Relaxed structures from a DFT study of La on Si's site in a stack of amorphous SiO2 between Ru(0001) electrodes with 1.1 more O per nm²

They can include metastable forms and reference structures, such as a clean host or a free molecule. Learned potentials proposed many of the starting structures, and made any amorphous part.

A periodic cell (O74Ru75Si36), relaxed in r2SCAN:
185
Lattice="9.7515 0 0 0.3751 9.7442 0 0.5397 -0.2174 29.5115" pbc="T T T"
Ru 9.48 0.598 0.126
Ru 2.31 1.283 0.068
Ru 4.95 1.963 0.054
Ru 7.589 2.609 0.096
Ru 0.424 3.252 0.074
Ru 3.115 3.917 0.083
Ru 5.74 4.545 0.112
Ru 8.368 5.157 0.068
Ru 1.272 5.851 0.121
Ru 3.81 6.431 0.096
Ru 6.491 7.103 0.126
Ru 9.121 7.785 0.135
Ru 4.613 9.021 0.119
Ru 7.234 9.704 0.123
Ru 1.975 8.456 0.163
Ru 3.844 0.861 2.128
Ru 6.468 1.511 2.119
Ru 1.975 2.804 2.107
Ru 4.602 3.445 2.123
Ru 9.849 4.746 2.149
Ru 1.221 0.221 2.177
Ru 9.112 2.151 2.163
Ru 7.226 4.112 2.15
Ru 2.733 5.4 2.187
Ru 5.358 6.053 2.156
Ru 7.965 6.699 2.161
Ru 0.816 7.334 2.205
Ru 3.493 7.987 2.19
Ru 6.117 8.647 2.171
Ru 8.736 9.304 2.168
Ru 6.86 0.003 4.308
Ru 9.484 0.659 4.312
Ru 2.368 1.31 4.306
Ru 4.989 1.944 4.289
Ru 7.602 2.595 4.287
Ru 0.49 3.247 4.309
Ru 3.119 3.885 4.285
Ru 5.742 4.544 4.307
Ru 8.37 5.194 4.315
Ru 1.236 5.831 4.303
Ru 3.865 6.489 4.323
Ru 6.487 7.135 4.335
Ru 9.107 7.798 4.315
Ru 1.982 8.438 4.315
Ru 4.617 9.099 4.302
Ru 1.239 0.216 6.444
Ru 9.859 4.761 6.399
Ru 8.746 9.33 6.438
Ru 3.869 0.864 6.45
Ru 6.486 1.517 6.468
Ru 9.115 2.178 6.477
Ru 1.984 2.819 6.465
Ru 4.623 3.464 6.47
Ru 7.248 4.129 6.47
Ru 2.724 5.418 6.478
Ru 5.36 6.048 6.465
Ru 7.997 6.666 6.486
Ru 0.88 7.339 6.476
Ru 3.489 8.023 6.453
Ru 6.105 8.678 6.455
Ru 6.903 0.011 8.527
Ru 9.515 0.713 8.503
Ru 2.37 1.342 8.513
Ru 4.984 1.967 8.506
Ru 7.572 2.57 8.511
Ru 3.17 3.879 8.498
Ru 5.749 4.549 8.527
Ru 3.847 6.516 8.509
Ru 6.508 7.187 8.513
Ru 9.086 7.862 8.487
Ru 2.007 8.432 8.51
Ru 4.569 9.102 8.507
Ru 0.524 3.157 8.566
Ru 1.336 5.911 8.581
Ru 8.3 5.258 8.758
O 9.998 4.7 9.722
O 7.775 8.14 10.148
Si 7.998 6.633 10.847
O 9.414 6.665 11.708
O 6.753 6.517 11.927
O 5.428 8.774 12.488
O 2.621 0.419 12.751
O 4.248 6.352 12.873
Si 5.647 7.187 12.892
O 1.756 5.497 13.004
Si 0.609 6.674 13.016
O 1.412 8.073 13.21
Si 4.129 0.057 13.344
Si 3.22 5.439 13.746
O 4.882 1.422 13.815
O 3.936 3.98 13.927
Si 2.298 9.198 13.92
O 9.344 6.613 14.279
O 6.189 7.149 14.411
O 3.807 8.836 14.515
O 10.118 2.586 14.654
O 7.911 4.29 14.653
Si 4.308 2.637 14.77
O 1.115 0.201 15.109
O 2.877 6.029 15.228
Si 8.625 5.659 15.332
O 2.932 2.076 15.371
Si 8.991 3.382 15.484
Si 1.398 1.729 15.588
O 5.326 2.894 16.015
Si 6.224 7.128 16.016
O 9.708 4.735 16.134
O 7.65 6.432 16.346
O 6.231 8.626 16.611
O 8.452 2.401 16.682
O 5.01 6.276 16.681
Si 3.38 6.429 16.699
O 1.14 2.129 17.15
O 3.024 7.967 17.094
Si 5.602 2.609 17.602
O 6.274 1.149 17.846
O 2.655 5.556 17.877
Si 9.505 2.447 17.962
Si 6.161 9.375 18.041
O 6.567 3.69 18.304
O 4.18 2.7 18.372
Si 3.359 8.533 18.58
O 4.642 9.486 18.57
O 9.176 3.884 18.662
O 6.992 8.532 19.131
O 2.117 9.395 19.084
O 9.555 1.387 19.189
Si 7.71 4.31 19.254
O 7.386 5.889 19.303
Si 2.776 5.882 19.486
O 3.69 7.24 19.53
Si 1.173 0.893 19.935
Si 3.613 2.964 19.855
O 2.234 2.125 20.035
Si 7.504 7.318 20.047
O 3.372 4.541 20.129
O 9.064 7.579 20.312
O 1.5 6.278 20.388
O 7.726 3.715 20.768
O 4.748 2.592 20.967
Si 10.035 6.775 21.319
O 0.83 0.318 21.387
O 6.739 7.23 21.482
O 9.356 5.445 21.952
Si 8.493 4.089 22.139
O 3.527 1.031 22.536
Si 4.616 2.23 22.529
O 10.28 7.811 22.544
O 9.432 2.881 22.7
Si 1.262 9.248 22.774
Si 6.668 7.843 22.978
O 7.723 9.104 23.072
O 5.93 1.585 23.213
O 5.202 8.482 23.208
O 7.351 4.314 23.251
O 2.676 8.682 23.308
O 4.141 3.512 23.413
Si 4.016 9.507 23.534
O 0.493 0.636 23.888
Si 6.914 0.599 24.039
Si 9.499 2.066 24.114
O 6.923 6.714 24.118
O 8.033 1.596 24.605
Si 7.082 5.164 24.592
Si 4.22 4.111 24.921
O 3.771 0.451 24.996
O 3.317 5.418 25.158
O 10.084 3.052 25.276
O 5.741 4.544 25.264
O 6.67 9.531 25.29
O 8.276 4.972 25.661
O 3.621 2.963 25.934
O 0.984 5.512 26.243
Si 3.813 1.414 26.284
Si 9.638 4.306 26.261
Si 2.511 6.026 26.435
O 2.725 7.658 26.398
Si 5.973 -0.174 26.862
O 5.273 1.324 27.061
O 2.735 0.627 27.248
O 5.065 8.59 27.309
Si 3.35 8.681 27.534
O 7.687 9.278 27.649
O 9.441 3.778 27.796
O 3.073 5.465 27.874
